Relaxed surfaces of Mn2HfSe6 (P-3m1)

Miller indices refer to the conventional cell with roughly a = 3.6 Å, c = 17.6 Å. A slab's termination, or an adsorbate's site, needn't be the most stable one. Unless it was free, the lattice is the bulk crystal's, which may come from another functional.

A (0001) slab (1 Hf, 2 Mn and 6 Se atoms, net moment 6 μB), relaxed in r2SCAN+rVV10 with the first 3 atoms held:
9
Lattice="3.6441 0 0 -1.8221 3.1559 0 0 0 29.5229" pbc="T T F"
Se 1.822 1.052 13.752
Mn 0 0 15.109
Se 0 2.104 16.462
Se 1.822 1.052 7.487
Hf 0 0 9.091
Se 0 2.104 10.696
Se 1.822 1.052 19.306
Mn 0 0 20.659
Se 0 2.104 22.021

A (02-21) slab (8 Hf, 16 Mn and 48 Se atoms, net moment 48.3 μB), relaxed in r2SCAN+rVV10:
72
Lattice="3.6441 0 0 -1.8221 35.2717 0 0 0 28.9285" pbc="T T F"
Se 0 5.133 7.583
Se 1.822 34.262 7.579
Mn 1.822 6.218 8.719
Se 1.822 28.211 8.722
Hf 1.822 0.098 8.954
Se 1.822 22.913 9.042
Se 1.822 16.733 9.072
Se 0 7.748 9.489
Mn 0 29.416 9.75
Se 0 1.917 9.78
Se 1.822 10.715 10.208
Mn 0 23.978 10.194
Hf 0 17.841 10.446
Se 1.822 30.975 10.459
Se 1.822 5.045 10.852
Se 1.822 25.497 10.978
Mn 0 11.914 11.24
Se 0 34.126 11.196
Se 1.822 19.662 11.269
Mn 0 6.553 11.661
Se 0 28.338 11.941
Se 1.822 13.459 11.959
Hf 0 0.624 12.083
Se 0 22.784 12.325
Se 1.822 8.014 12.524
Se 0 16.601 12.691
Mn 1.822 29.869 12.69
Se 1.822 2.249 13.073
Mn 1.822 24.273 13.163
Se 0 10.814 13.425
Hf 1.822 18.373 13.576
Se 0 31.341 13.551
Se 0 5.389 13.855
Se 0 25.733 14.036
Mn 1.822 12.334 14.202
Se 1.822 34.462 14.366
Se 0 19.999 14.563
Mn 1.822 6.855 14.727
Se 1.822 28.728 14.892
Se 0 13.8 15.074
Hf 1.822 0.816 15.353
Se 1.822 23.12 15.378
Se 0 8.375 15.504
Mn 0 30.188 15.765
Se 1.822 16.94 15.856
Se 0 2.588 16.238
Mn 0 24.591 16.239
Se 1.822 11.175 16.404
Se 1.822 31.677 16.604
Hf 0 18.565 16.845
Se 1.822 5.73 16.969
Se 1.822 26.123 16.988
Mn 0 12.636 17.268
Mn 0 7.275 17.689
Se 1.822 20.334 17.732
Se 0 34.799 17.659
Se 0 28.963 17.951
Se 1.822 14.144 18.077
Hf 0 1.348 18.483
Se 0 23.485 18.469
Se 1.822 8.474 18.721
Mn 1.822 30.482 18.734
Se 0 17.272 19.149
Mn 1.822 25.045 19.179
Se 0 11.441 19.44
Se 1.822 2.456 19.856
Se 0 31.547 19.887
Hf 1.822 19.091 19.975
Mn 1.822 12.97 20.209
Se 0 26.249 20.206
Se 0 14.056 21.346
Se 0 20.198 21.349

A (1 0 -1 11) slab (8 Hf, 16 Mn and 48 Se atoms, net moment 48 μB), relaxed in r2SCAN+rVV10:
72
Lattice="3.6441 0 0 1.8221 38.9059 0 0 0 29.0289" pbc="T T F"
Se 1.822 25.832 7.464
Se 3.644 0.645 8.199
Se 3.644 22.307 8.55
Hf 3.644 24.85 8.928
Se 3.644 36.251 9.025
Se 1.822 11.252 9.058
Mn 3.644 38.665 9.486
Se 3.644 7.97 10.047
Se 1.822 19.439 10.092
Se 1.822 33.509 10.25
Mn 3.644 10.4 10.366
Hf 1.822 22.096 10.528
Mn 1.822 35.951 10.706
Se 1.822 24.715 10.918
Se 1.822 38.382 11.169
Se 1.822 5.315 11.441
Se 3.644 30.701 11.52
Mn 1.822 7.772 11.746
Se 3.644 16.517 11.739
Mn 3.644 33.156 11.926
Hf 3.644 19.174 11.999
Se 1.822 10.226 12.056
Se 3.644 21.832 12.407
Se 3.644 35.589 12.363
Se 3.644 2.617 12.804
Se 1.822 27.929 12.857
Mn 3.644 5.068 13.135
Mn 1.822 30.382 13.201
Se 3.644 7.525 13.429
Se 1.822 13.701 13.436
Se 1.822 32.818 13.596
Hf 1.822 16.367 13.665
Se 1.822 19.02 13.917
Se 3.644 25.155 14.211
Se 3.644 38.783 14.158
Mn 1.822 2.329 14.49
Mn 3.644 27.611 14.539
Se 1.822 4.786 14.818
Se 3.644 30.064 14.871
Se 3.644 10.921 15.112
Hf 3.644 13.573 15.364
Se 1.822 36.028 15.433
Se 3.644 16.24 15.593
Se 1.822 22.416 15.6
Mn 1.822 38.464 15.828
Mn 1.822 24.873 15.894
Se 3.644 2.011 16.172
Se 1.822 27.324 16.225
Se 1.822 8.109 16.622
Se 3.644 33.258 16.666
Hf 1.822 10.766 17.03
Se 3.644 19.714 16.973
Mn 3.644 35.691 17.103
Se 1.822 13.423 17.29
Mn 3.644 22.168 17.283
Se 3.644 38.145 17.509
Se 3.644 24.626 17.588
Se 1.822 30.464 17.86
Se 3.644 5.225 18.111
Mn 1.822 32.896 18.323
Hf 3.644 7.845 18.501
Mn 1.822 19.54 18.663
Se 1.822 35.337 18.779
Se 3.644 10.501 18.937
Se 1.822 21.97 18.982
Mn 3.644 30.181 19.543
Se 3.644 18.688 19.971
Se 3.644 32.596 20.004
Hf 1.822 5.091 20.101
Se 1.822 7.633 20.479
Se 1.822 29.295 20.83
Se 3.644 4.109 21.565

A (01-13) slab (5 Hf, 10 Mn and 30 Se atoms, net moment 30.1 μB), relaxed in r2SCAN+rVV10:
45
Lattice="3.6441 0 0 -1.8221 19.9542 0 0 0 26.8181" pbc="T T F"
Se 0 18.197 7.011
Se 0 5.363 7.493
Se 1.822 11.63 7.717
Hf 1.822 19.768 7.829
Se 1.822 1.811 7.856
Mn 1.822 6.818 8.093
Se 0 8.531 8.186
Mn 0 13.131 8.22
Se 1.822 14.842 8.256
Se 1.822 19.519 10.374
Hf 1.822 1.55 10.486
Se 1.822 6.616 10.52
Mn 0 8.319 10.655
Se 0 12.992 10.653
Mn 1.822 14.693 10.739
Se 0 3.433 10.757
Se 1.822 10 10.895
Se 0 16.382 10.943
Se 1.822 1.097 13.134
Se 0 8.069 13.127
Se 1.822 14.501 13.21
Hf 0 2.995 13.409
Mn 1.822 9.755 13.38
Mn 0 16.189 13.438
Se 0 11.442 13.608
Se 1.822 4.893 13.684
Se 1.822 17.875 13.691
Se 1.822 9.562 15.875
Se 0 15.944 15.923
Se 0 2.556 16.061
Mn 0 11.251 16.079
Se 1.822 12.952 16.165
Mn 1.822 17.625 16.163
Hf 1.822 4.44 16.332
Se 0 19.327 16.298
Se 0 6.425 16.444
Se 0 11.102 18.562
Mn 1.822 12.813 18.598
Se 1.822 17.413 18.632
Mn 0 19.126 18.725
Se 1.822 4.179 18.962
Hf 0 6.176 18.989
Se 0 14.314 19.101
Se 0 0.626 19.325
Se 1.822 7.747 19.807

A (0001) slab (1 Hf, 2 Mn and 6 Se atoms, net moment 6 μB), relaxed in r2SCAN+rVV10:
9
Lattice="3.6441 0 0 -1.8221 3.1559 0 0 0 29.7143" pbc="T T F"
Se 1.822 1.052 7.489
Mn 0 0 8.845
Se 0 2.104 10.196
Se 1.822 1.052 13.251
Hf 0 0 14.857
Se 0 2.104 16.463
Se 1.822 1.052 19.518
Mn 0 0 20.869
Se 0 2.104 22.226

A (1 0 -1 12) slab (8 Hf, 16 Mn and 48 Se atoms, net moment 48 μB), relaxed in r2SCAN+rVV10:
72
Lattice="3.6441 0 0 0 41.7462 0 0 0 28.0924" pbc="T T F"
Se 0 5.664 7.466
Se 0 19.129 8.342
Se 1.822 2.097 8.406
Se 0 32.72 8.413
Hf 1.822 4.622 8.889
Se 1.822 15.85 9.195
Se 1.822 29.408 9.279
Mn 1.822 18.266 9.644
Mn 1.822 31.824 9.692
Se 0 40.913 9.827
Hf 0 1.803 10.374
Se 0 13.117 10.43
Se 0 26.699 10.567
Se 0 4.404 10.872
Mn 0 15.559 10.877
Mn 0 29.143 10.968
Se 0 17.995 11.33
Se 1.822 37.925 11.344
Se 0 31.583 11.376
Se 1.822 10.314 11.699
Hf 1.822 40.568 11.721
Se 1.822 23.939 11.833
Mn 1.822 12.762 12.106
Se 1.822 1.46 12.24
Mn 1.822 26.38 12.247
Se 1.822 15.196 12.533
Se 1.822 28.824 12.639
Se 0 7.534 12.921
Se 0 35.034 12.911
Se 0 21.164 13.05
Hf 0 37.689 13.262
Mn 0 9.967 13.373
Mn 0 23.601 13.504
Se 0 40.329 13.631
Se 0 12.406 13.773
Se 0 26.042 13.919
Se 1.822 4.719 14.173
Se 1.822 18.354 14.319
Se 1.822 32.178 14.462
Mn 1.822 7.16 14.588
Mn 1.822 20.794 14.719
Hf 1.822 34.818 14.831
Se 1.822 9.597 15.042
Se 1.822 23.227 15.171
Se 1.822 37.473 15.181
Se 0 1.937 15.453
Se 0 15.565 15.559
Mn 0 4.38 15.845
Se 0 29.301 15.853
Mn 0 17.999 15.986
Se 0 6.822 16.259
Se 0 20.447 16.394
Hf 0 31.94 16.372
Se 0 34.582 16.748
Se 1.822 40.924 16.716
Se 1.822 12.766 16.763
Mn 1.822 1.618 17.124
Mn 1.822 15.202 17.215
Se 1.822 26.357 17.221
Se 1.822 4.062 17.525
Se 1.822 17.644 17.662
Hf 1.822 28.958 17.719
Se 1.822 31.594 18.266
Mn 0 12.495 18.448
Mn 0 40.683 18.4
Se 0 1.353 18.813
Se 0 14.911 18.897
Hf 0 26.139 19.204
Se 0 28.664 19.686
Se 1.822 39.787 19.679
Se 1.822 11.632 19.75
Se 1.822 25.097 20.627

A (10-13) slab (5 Hf, 10 Mn and 30 Se atoms, net moment 30 μB), relaxed in r2SCAN+rVV10:
45
Lattice="3.6441 0 0 1.8221 19.9542 0 0 0 29.4873" pbc="T T F"
Se 3.644 13.645 7.175
Se 1.822 6.881 7.801
Se 3.644 0.489 7.904
Hf 1.822 13.743 8.932
Mn 3.644 7.043 9.353
Mn 1.822 0.675 9.454
Se 1.822 11.471 10.135
Se 3.644 4.866 10.478
Se 3.644 18.439 10.549
Se 3.644 14.813 10.62
Se 1.822 7.855 10.852
Se 3.644 1.467 10.969
Hf 3.644 12.474 11.853
Mn 1.822 5.661 11.996
Mn 1.822 19.2 12.081
Se 3.644 10.075 13.043
Se 1.822 3.488 13.184
Se 1.822 16.988 13.216
Se 3.644 6.403 13.532
Se 1.822 13.36 13.541
Se 3.644 19.906 13.623
Mn 3.644 4.228 14.721
Hf 1.822 10.97 14.744
Mn 3.644 17.712 14.766
Se 3.644 2.034 15.864
Se 1.822 8.58 15.946
Se 3.644 15.537 15.955
Se 1.822 4.952 16.272
Se 1.822 18.452 16.303
Se 3.644 11.865 16.444
Mn 1.822 2.74 17.406
Mn 1.822 16.279 17.492
Hf 3.644 9.466 17.634
Se 1.822 0.518 18.518
Se 1.822 14.085 18.635
Se 3.644 3.501 18.938
Se 3.644 7.126 18.867
Se 3.644 17.074 19.01
Se 1.822 10.469 19.352
Mn 3.644 1.31 20.033
Mn 3.644 14.896 20.134
Hf 1.822 8.196 20.556
Se 1.822 1.496 21.584
Se 1.822 15.059 21.686
Se 3.644 8.295 22.312

A (10-10) slab (4 Hf, 8 Mn and 24 Se atoms, net moment 24.1 μB), relaxed in r2SCAN+rVV10:
36
Lattice="3.6441 0 0 0 17.5651 0 0 0 26.5717" pbc="T T F"
Se 0 16.378 7.019
Se 0 4.947 7.515
Se 0 10.238 7.651
Hf 1.822 17.36 8.486
Mn 1.822 5.915 8.75
Mn 1.822 11.353 8.777
Se 0 1.535 9.464
Se 0 12.846 9.617
Se 0 7.361 9.66
Se 1.822 15.926 10.61
Se 1.822 4.543 10.772
Se 1.822 10.095 10.87
Hf 0 0.047 11.648
Mn 0 5.954 11.734
Mn 0 11.558 11.746
Se 1.822 7.333 12.729
Se 1.822 12.949 12.729
Se 1.822 1.58 12.773
Se 0 4.616 13.842
Se 0 10.232 13.843
Se 0 15.985 13.798
Mn 1.822 6.007 14.826
Mn 1.822 11.611 14.838
Hf 1.822 17.518 14.923
Se 0 7.47 15.701
Se 0 13.022 15.799
Se 0 1.64 15.962
Se 1.822 10.204 16.912
Se 1.822 4.719 16.955
Se 1.822 16.03 17.107
Mn 0 6.213 17.795
Mn 0 11.65 17.821
Hf 0 0.205 18.086
Se 1.822 7.327 18.92
Se 1.822 12.618 19.057
Se 1.822 1.187 19.553

A (10-16) slab (6 Hf, 12 Mn and 36 Se atoms, net moment 36 μB), relaxed in r2SCAN+rVV10:
54
Lattice="3.6441 0 0 0 25.828 0 0 0 29.5156" pbc="T T F"
Se 0 10.082 7.37
Se 0 1.043 8.053
Se 0 18.517 8.143
Hf 1.822 9.553 9.05
Se 1.822 7.005 9.4
Mn 1.822 0.629 9.557
Mn 1.822 18.138 9.658
Se 1.822 24.036 9.928
Se 1.822 15.703 9.991
Se 0 9.981 11.001
Se 0 0.944 11.23
Se 0 18.413 11.346
Hf 0 7.358 11.356
Mn 0 24.327 11.614
Se 0 4.686 11.677
Mn 0 15.962 11.68
Se 0 13.506 12.015
Se 0 21.881 11.994
Se 1.822 7.635 13.236
Se 1.822 24.538 13.304
Se 1.822 16.129 13.367
Hf 1.822 4.977 13.585
Mn 1.822 13.68 13.723
Mn 1.822 22.092 13.696
Se 1.822 2.358 14.036
Se 1.822 11.231 14.122
Se 1.822 19.65 14.101
Se 0 13.874 15.415
Se 0 22.292 15.393
Se 0 5.337 15.48
Mn 0 11.432 15.82
Mn 0 19.843 15.793
Hf 0 2.719 15.931
Se 0 17.395 16.148
Se 0 8.986 16.212
Se 0 0.061 16.279
Se 1.822 11.642 17.522
Se 1.822 20.017 17.501
Se 1.822 3.01 17.839
Mn 1.822 17.562 17.835
Mn 1.822 9.197 17.902
Hf 1.822 0.337 18.16
Se 1.822 15.11 18.17
Se 1.822 6.752 18.286
Se 1.822 23.543 18.515
Se 0 17.82 19.524
Se 0 9.487 19.587
Mn 0 15.385 19.858
Mn 0 7.066 19.958
Se 0 0.69 20.116
Hf 0 23.97 20.465
Se 1.822 15.006 21.372
Se 1.822 6.652 21.462
Se 1.822 23.441 22.145

A (20-23) slab (8 Hf, 16 Mn and 48 Se atoms, net moment 48.1 μB), relaxed in r2SCAN+rVV10:
72
Lattice="3.6441 0 0 1.8221 36.3837 0 0 0 28.5319" pbc="T T F"
Se 3.656 15.548 7.165
Se 1.822 3.68 7.641
Se 1.815 27.398 7.592
Se 1.81 33.049 8.623
Hf 1.834 15.998 8.866
Mn 3.637 27.97 9.046
Mn 3.644 4.198 9.114
Se 1.825 8.614 9.277
Se 3.647 21.113 9.251
Se 3.656 17.378 10.312
Se 1.815 29.133 10.295
Hf 3.632 33.669 10.275
Se 1.822 5.304 10.413
Se 1.834 13.999 10.489
Se 3.643 2.271 10.624
Mn 3.647 9.353 10.678
Mn 1.825 21.732 10.695
Se 3.638 26.124 10.651
Se 1.81 35.133 11.635
Se 1.825 10.543 11.91
Se 3.647 22.908 11.941
Mn 1.816 27.265 11.93
Mn 1.821 3.335 11.966
Hf 3.656 15.323 11.97
Se 3.632 31.79 12.011
Se 3.646 7.561 12.338
Se 1.826 19.927 12.34
Se 3.639 28.355 13.244
Se 3.643 4.368 13.316
Se 1.834 16.521 13.446
Hf 1.81 33.184 13.422
Se 1.82 1.44 13.597
Mn 1.824 8.714 13.596
Se 3.656 13.206 13.642
Mn 3.648 21.068 13.614
Se 1.818 25.438 13.61
Mn 3.642 2.497 14.936
Se 3.646 9.772 14.935
Se 1.826 22.157 14.921
Mn 3.64 26.527 14.918
Se 3.633 34.389 14.89
Hf 1.834 14.411 15.11
Se 1.81 31.075 15.086
Se 1.823 6.843 15.216
Se 3.65 19.24 15.288
Se 1.82 3.651 16.194
Se 1.818 27.668 16.192
Se 3.656 15.806 16.521
Se 3.641 0.668 16.622
Mn 3.645 7.876 16.566
Mn 1.828 20.33 16.602
Se 3.641 24.687 16.591
Hf 3.632 32.272 16.562
Se 1.834 12.462 16.897
Mn 1.819 25.863 17.837
Mn 1.819 1.858 17.854
Se 1.823 8.94 17.908
Se 3.65 21.471 17.881
Se 1.81 33.596 18.043
Se 3.644 5.908 18.119
Se 1.829 18.462 18.237
Se 3.632 30.217 18.22
Hf 3.656 13.926 18.257
Se 3.641 2.597 19.255
Se 3.641 26.482 19.281
Mn 1.822 7.013 19.417
Mn 3.651 19.625 19.486
Hf 1.81 31.597 19.665
Se 1.834 14.546 19.909
Se 3.644 7.532 20.891
Se 1.829 20.197 20.94
Se 3.632 32.047 21.367

A (10-18) slab (6 Hf, 12 Mn and 36 Se atoms, net moment 36 μB), relaxed in r2SCAN+rVV10:
54
Lattice="3.6441 0 0 0 30.7565 0 0 0 28.3978" pbc="T T F"
Se 1.822 21.005 7.61
Se 0 1.248 7.918
Se 0 9.608 9.153
Hf 0 20.282 9.218
Se 0 17.711 9.266
Se 1.822 28.934 9.328
Mn 1.822 0.632 9.354
Se 1.822 6.489 10.541
Mn 1.822 8.939 10.563
Se 0 26.456 11.016
Mn 0 28.938 11.036
Se 0 0.657 11.061
Hf 1.822 17.832 11.25
Se 1.822 20.48 11.204
Se 1.822 15.144 11.269
Se 0 4.032 12.242
Mn 0 6.505 12.254
Se 0 8.977 12.264
Se 1.822 23.922 12.731
Mn 1.822 26.399 12.73
Se 1.822 28.87 12.731
Se 0 17.878 13.148
Hf 0 15.2 13.191
Se 0 12.532 13.272
Se 1.822 1.503 13.968
Mn 1.822 3.98 13.955
Se 1.822 6.456 13.957
Se 0 21.379 14.441
Mn 0 23.855 14.443
Se 0 26.331 14.43
Se 1.822 15.303 15.126
Se 1.822 9.956 15.25
Hf 1.822 12.635 15.207
Mn 0 1.436 15.668
Se 0 3.913 15.667
Se 0 29.721 15.667
Se 1.822 18.858 16.134
Mn 1.822 21.33 16.144
Se 1.822 23.803 16.155
Hf 0 10.002 17.148
Se 0 12.691 17.129
Se 0 7.355 17.194
Se 1.822 27.178 17.336
Se 1.822 1.379 17.382
Mn 1.822 29.653 17.362
Mn 0 18.896 17.835
Se 0 21.346 17.857
Mn 0 27.203 19.044
Se 1.822 10.124 19.132
Se 0 29.657 19.07
Hf 1.822 7.553 19.18
Se 1.822 18.227 19.245
Se 1.822 26.587 20.479
Se 0 6.83 20.787

A (02-23) slab (8 Hf, 16 Mn and 48 Se atoms, net moment 48.3 μB), relaxed in r2SCAN+rVV10:
72
Lattice="3.6441 0 0 -1.8221 36.3837 0 0 0 27.068" pbc="T T F"
Se 1.822 17.116 7.122
Se 0 5.431 7.446
Se 0 29.08 7.704
Hf 0 18.44 8.291
Mn 1.822 6.688 8.39
Se 1.822 35.69 8.424
Mn 1.822 30.442 8.512
Se 1.822 20.378 8.79
Se 0 8.323 8.903
Se 0 32.107 8.94
Se 0 23.809 9.058
Se 1.822 11.382 9.162
Hf 1.822 0.637 9.59
Mn 0 12.729 9.993
Mn 1.822 25.093 9.961
Se 0 2.564 10.106
Se 0 26.742 10.409
Se 1.822 14.369 10.458
Se 1.822 5.869 10.682
Se 0 17.601 10.711
Se 1.822 29.743 10.849
Mn 0 7.489 11.238
Hf 1.822 19.504 11.275
Mn 0 31.384 11.312
Se 1.822 9.069 11.857
Se 1.822 32.992 11.869
Se 0 21.266 11.984
Se 0 36.165 12.004
Se 0 11.99 12.325
Se 1.822 24.374 12.293
Hf 0 1.674 12.599
Mn 0 25.997 12.808
Mn 1.822 13.614 12.851
Se 1.822 3.433 13.303
Se 1.822 27.597 13.378
Se 0 15.201 13.48
Se 0 6.686 13.588
Se 0 30.674 13.69
Se 1.822 18.454 13.765
Mn 1.822 8.274 14.217
Mn 1.822 32.274 14.26
Hf 0 20.214 14.469
Se 0 9.898 14.743
Se 0 33.897 14.775
Se 0 0.621 15.084
Se 1.822 22.106 15.064
Se 1.822 12.818 15.211
Se 0 25.279 15.199
Hf 1.822 2.384 15.793
Mn 0 14.398 15.83
Mn 1.822 26.887 15.756
Se 0 28.528 16.219
Se 0 4.286 16.357
Se 1.822 16.018 16.386
Se 1.822 7.519 16.61
Se 1.822 31.529 16.659
Se 0 19.323 16.962
Mn 0 9.158 17.075
Mn 0 33.178 17.107
Hf 1.822 21.25 17.478
Se 1.822 10.506 17.906
Se 1.822 34.462 18.01
Se 1.822 26.164 18.128
Se 0 13.564 18.165
Se 1.822 1.509 18.278
Se 0 22.581 18.644
Mn 0 27.829 18.556
Mn 1.822 15.199 18.678
Hf 0 3.448 18.777
Se 1.822 29.191 19.364
Se 0 16.456 19.622
Se 1.822 4.771 19.946
